Na5InO4 (P2/m)

Na5InO4 was built from Li5InO4 (P2/m; itself a constructed crystal) by replacing Li by Na.

How was it computed?
The geometry is from r2SCAN (our DFT code, 500 eV cutoff) under symmetry constraints. Single-point runs followed with the hybrid HSE06 (VASP). Values from PBEsol (our DFT code) and the machine-learned potential SevenNet-l3i5 follow a separate relaxation.

Computing times, on virtual CPUs of a shared AMD EPYC server
Method | k-points | One run
r2SCAN (our DFT code) | 6×10×6 | 1.7 min on 1 CPU
r2SCAN (VASP) | 6×10×6 | not given
PBEsol (our DFT code) | 6×10×6 | 62 s on 1 CPU
mBEEF (VASP) | 6×10×6 | not given
r2SCAN+rVV10 (our DFT code) | 6×10×6 | 55 s on 1 CPU
HSE06 (VASP) | 3×6×3 | not given
SevenNet-l3i5 | n/a | under 1 s on 1 CPU
One run is the wall time to compute the 10-atom cell from scratch, at fixed geometry with those k-points, plus any analysis of its bands, orbitals and charges, which differs between methods.

A machine-learned potential finds that this structure, once disturbed, distorts and gains at least 86 meV per atom.

Where are the atoms?
data_Na5InO4
_symmetry_space_group_name_H-M 'P2/m'
_symmetry_Int_Tables_number 10
_cell_length_a 5.87
_cell_length_b 3.587
_cell_length_c 6.125
_cell_angle_alpha 90
_cell_angle_beta 92.05
_cell_angle_gamma 90
loop_
_atom_site_label
_atom_site_fract_x
_atom_site_fract_y
_atom_site_fract_z
Na1 0 0 0
Na2 0.6231 0 0.3256
Na3 0.3187 0.5 0.1504
O1 0.2079 0 0.3481
O2 0.7841 0.5 0.2003
In1 0 0.5 0.5

In has 6 O at 2.19 to 2.38 Å.

What does the calculation predict?
Property | r2SCAN | HSE06 | PBEsol | SevenNet-l3i5
Band gap (eV) | 2.01 | 2.90 | 1.35 | n/a
Formation energy (eV/atom) | −1.466 | n/a | −1.314 | −1.306
Volume per atom (Å³) | 12.89 | n/a | 13.06 | 13.60
Bulk modulus (GPa) | n/a | n/a | 58 | 54
Harmonic-mean electron mass (m_e) | 0.302 | n/a | 0.260 | n/a
Harmonic-mean hole mass (m_e) | n/a | n/a | 3.50 | n/a

In r2SCAN the gap is indirect; the valence edge is mainly O p.

What is known of its stability?
At 0 K, PBEsol finds no imaginary vibration at the zone centre, though SevenNet-l3i5 finds it unstable, with imaginary vibration in a supercell of 80 atoms (down to 58i cm⁻¹).